Relaxed structures: Fm-3m PtIn2(111) on P21/c Ba2Bi2O5(10-1)

4 cells of PtIn2(111) on 1 of Ba2Bi2O5(10-1), with [1-21] along [010]; the film is strained by −3.6% and −4.6% in the plane and +5.6% along its normal. The learned potential PET-MAD placed the film on the substrate, for up to three pairs of terminations. DFT then relaxed up to 6 Å on each side of the interface, with the rest of the substrate held and the rest of the film rigid, and the same atoms of each slab alone.

The interface (16 Ba, 16 Bi, 32 In, 40 O and 16 Pt atoms), relaxed in r2SCAN+rVV10:
120
Lattice="7.5427 0 0 0 8.6203 0 0 0 48" pbc="T T F"
Ba 0.66 6.762 6.571
O 1.459 0.677 6.687
Bi 2.479 2.457 6.8
O 2.978 6.426 7.088
O 0.318 3.999 7.19
O 4.264 1.748 7.663
Bi 4.588 5.367 7.724
Ba 6.76 1.452 7.922
O 5.864 7.023 7.905
O 1.994 2.577 8.933
Ba 3.182 8.35 8.886
Bi 0.833 4.322 9.233
O 0.628 8.157 9.394
O 3.927 5.553 9.723
O 6.839 3.179 10.035
Bi 6.623 7.065 10.209
O 5.502 0.195 10.489
Ba 4.309 2.9 10.463
O 1.77 4.078 11.528
Ba 0.582 1.342 11.569
Bi 2.849 5.858 11.8
O 3.107 1.109 11.952
O 0 7.272 12.287
O 4.436 4.816 12.622
Bi 4.694 0.066 12.774
O 5.773 1.847 13.046
Ba 6.961 4.582 13.005
Ba 3.19 3.003 14.109
O 2.001 5.739 14.068
Bi 0.923 7.52 14.34
O 0.665 2.77 14.492
O 3.771 0.313 14.827
O 6.878 6.477 15.162
Bi 6.62 1.727 15.314
Ba 4.353 6.244 15.545
O 5.541 3.508 15.586
Ba 0.582 4.665 16.649
O 1.77 7.401 16.608
Bi 2.849 0.561 16.88
O 3.107 4.432 17.032
O 0 1.975 17.367
O 4.436 8.138 17.702
Bi 4.694 3.389 17.854
O 5.773 5.169 18.126
Ba 6.961 7.905 18.085
O 2.001 0.442 19.148
Ba 3.19 6.326 19.189
Bi 0.923 2.222 19.42
O 0.665 6.093 19.572
O 3.771 3.636 19.907
O 6.878 1.179 20.242
Bi 6.62 5.05 20.393
Ba 4.342 0.953 20.727
O 5.538 6.807 20.662
O 1.752 2.129 21.686
Ba 0.512 8.018 21.759
Bi 2.859 3.895 21.941
O 3.006 7.678 22.2
O 7.474 5.416 22.644
O 4.442 2.854 22.761
Bi 4.656 6.683 22.939
O 5.591 8.525 23.142
Ba 7.033 2.616 23.239
O 2.142 3.897 24.139
O 0.489 0.545 24.303
Ba 2.973 0.854 24.371
Bi 0.969 5.578 24.526
O 4.17 6.895 25.157
Ba 4.553 4.175 25.318
O 7.15 4.321 25.43
Bi 6.34 8.466 25.381
O 5.182 1.621 25.628
In 0.429 4.202 27.545
In 4.184 6.607 27.522
In 4.426 1.944 27.784
In 0.632 8.591 27.869
Pt 3.041 4.26 28.482
Pt 6.744 6.397 28.714
Pt 6.893 2.124 28.897
Pt 3.071 8.566 28.885
In 5.474 4.267 29.71
In 1.756 6.331 29.718
In 1.868 2.186 29.807
In 5.59 8.56 29.845
In 3.05 4.285 31.52
In 6.822 6.399 31.545
In 6.833 2.119 31.626
In 3.044 8.559 31.609
Pt 1.797 2.129 32.619
Pt 5.533 4.271 32.574
Pt 1.767 6.402 32.59
Pt 5.562 8.56 32.62
In 4.285 2.107 33.63
In 0.513 4.262 33.63
In 4.285 6.417 33.63
In 0.513 8.572 33.63
In 1.788 2.107 35.414
In 5.56 4.262 35.414
In 1.788 6.418 35.414
In 5.56 8.573 35.414
Pt 4.295 2.108 36.47
Pt 0.523 4.263 36.47
Pt 4.295 6.418 36.47
Pt 0.523 8.573 36.47
In 6.802 2.109 37.518
In 3.031 4.264 37.518
In 6.802 6.42 37.518
In 3.031 8.575 37.518
In 4.301 2.107 39.278
In 0.53 4.262 39.278
In 4.301 6.417 39.278
In 0.53 8.572 39.278
Pt 6.81 2.107 40.367
Pt 3.039 4.263 40.367
Pt 6.81 6.418 40.367
Pt 3.039 8.573 40.367
In 1.775 2.107 41.352
In 5.546 4.262 41.352
In 1.775 6.417 41.352
In 5.546 8.572 41.352

The slab of P21/c Ba2Bi2O5(10-1) alone (16 Ba, 16 Bi and 40 O atoms), relaxed in r2SCAN+rVV10:
72
Lattice="7.5427 0 0 0 8.6203 0 0 0 33.6" pbc="T T F"
Ba 0.66 6.762 7.29
O 1.459 0.677 7.407
Bi 2.479 2.457 7.519
O 2.978 6.426 7.808
O 0.318 3.999 7.909
O 4.264 1.748 8.383
Bi 4.588 5.367 8.443
Ba 6.76 1.452 8.642
O 5.864 7.023 8.625
Ba 3.182 8.35 9.605
O 1.994 2.577 9.653
Bi 0.833 4.322 9.953
O 0.628 8.157 10.114
O 3.927 5.553 10.443
O 6.839 3.179 10.754
Bi 6.623 7.065 10.929
O 5.502 0.195 11.209
Ba 4.309 2.9 11.182
O 1.77 4.078 12.248
Ba 0.582 1.342 12.288
Bi 2.849 5.858 12.52
O 3.107 1.109 12.672
O 0 7.272 13.007
O 4.436 4.816 13.341
Bi 4.694 0.066 13.493
Ba 6.961 4.582 13.725
O 5.773 1.847 13.765
Ba 3.19 3.003 14.828
O 2.001 5.739 14.787
Bi 0.923 7.52 15.06
O 0.665 2.77 15.211
O 3.771 0.313 15.546
O 6.878 6.477 15.881
Bi 6.62 1.727 16.033
O 5.541 3.508 16.305
Ba 4.353 6.244 16.265
O 1.77 7.401 17.327
Ba 0.582 4.665 17.368
Bi 2.849 0.561 17.599
O 3.107 4.432 17.751
O 0 1.975 18.086
O 4.436 8.138 18.421
Bi 4.694 3.389 18.573
O 5.773 5.169 18.845
Ba 6.961 7.905 18.804
O 2.001 0.442 19.867
Ba 3.19 6.326 19.908
Bi 0.923 2.222 20.139
O 0.665 6.093 20.291
O 3.771 3.636 20.626
O 6.878 1.179 20.961
Bi 6.62 5.05 21.113
O 5.594 6.843 21.332
Ba 4.357 0.913 21.383
O 1.752 2.066 22.426
Ba 0.546 8 22.435
Bi 2.845 3.833 22.682
O 3.078 7.681 22.85
O 0.132 5.365 23.194
O 4.4 2.776 23.526
Bi 4.632 6.579 23.67
Ba 6.962 2.551 24.008
O 5.749 8.35 23.955
Ba 2.98 0.818 24.97
O 2.07 3.848 24.996
O 0.485 0.52 25.236
Bi 0.833 5.529 25.173
O 4.089 6.917 25.695
O 6.751 4.503 25.823
Bi 6.234 8.445 26.095
O 5.213 1.607 26.227
Ba 4.423 4.117 26.292

The strained slab of Fm-3m PtIn2(111) alone (32 In and 16 Pt atoms), relaxed in r2SCAN+rVV10:
48
Lattice="7.5427 0 0 0 8.6203 0 0 0 26.88" pbc="T T F"
In 4.314 2.091 6.594
In 0.543 4.246 6.594
In 4.314 6.401 6.594
In 0.543 8.556 6.594
Pt 6.821 2.091 7.698
Pt 3.05 4.246 7.698
Pt 6.821 6.401 7.698
Pt 3.05 8.556 7.698
In 1.782 2.091 8.725
In 5.553 4.246 8.725
In 1.782 6.401 8.725
In 5.553 8.556 8.725
In 6.813 2.091 10.502
In 3.042 4.246 10.502
In 6.813 6.401 10.502
In 3.042 8.556 10.502
Pt 1.772 2.091 11.532
Pt 5.544 4.246 11.532
Pt 1.772 6.401 11.532
Pt 5.544 8.556 11.532
In 4.277 2.091 12.547
In 0.506 4.246 12.547
In 4.277 6.401 12.547
In 0.506 8.556 12.547
In 1.78 2.091 14.332
In 5.552 4.247 14.332
In 1.78 6.402 14.332
In 5.552 8.557 14.332
Pt 4.287 2.092 15.387
Pt 0.516 4.247 15.387
Pt 4.287 6.402 15.387
Pt 0.516 8.557 15.387
In 6.794 2.094 16.435
In 3.023 4.249 16.435
In 6.794 6.404 16.435
In 3.023 8.559 16.435
In 4.294 2.091 18.196
In 0.522 4.247 18.196
In 4.294 6.402 18.196
In 0.522 8.557 18.196
Pt 6.802 2.092 19.284
Pt 3.031 4.247 19.284
Pt 6.802 6.402 19.284
Pt 3.031 8.557 19.284
In 1.767 2.091 20.27
In 5.538 4.246 20.27
In 1.767 6.401 20.27
In 5.538 8.556 20.27
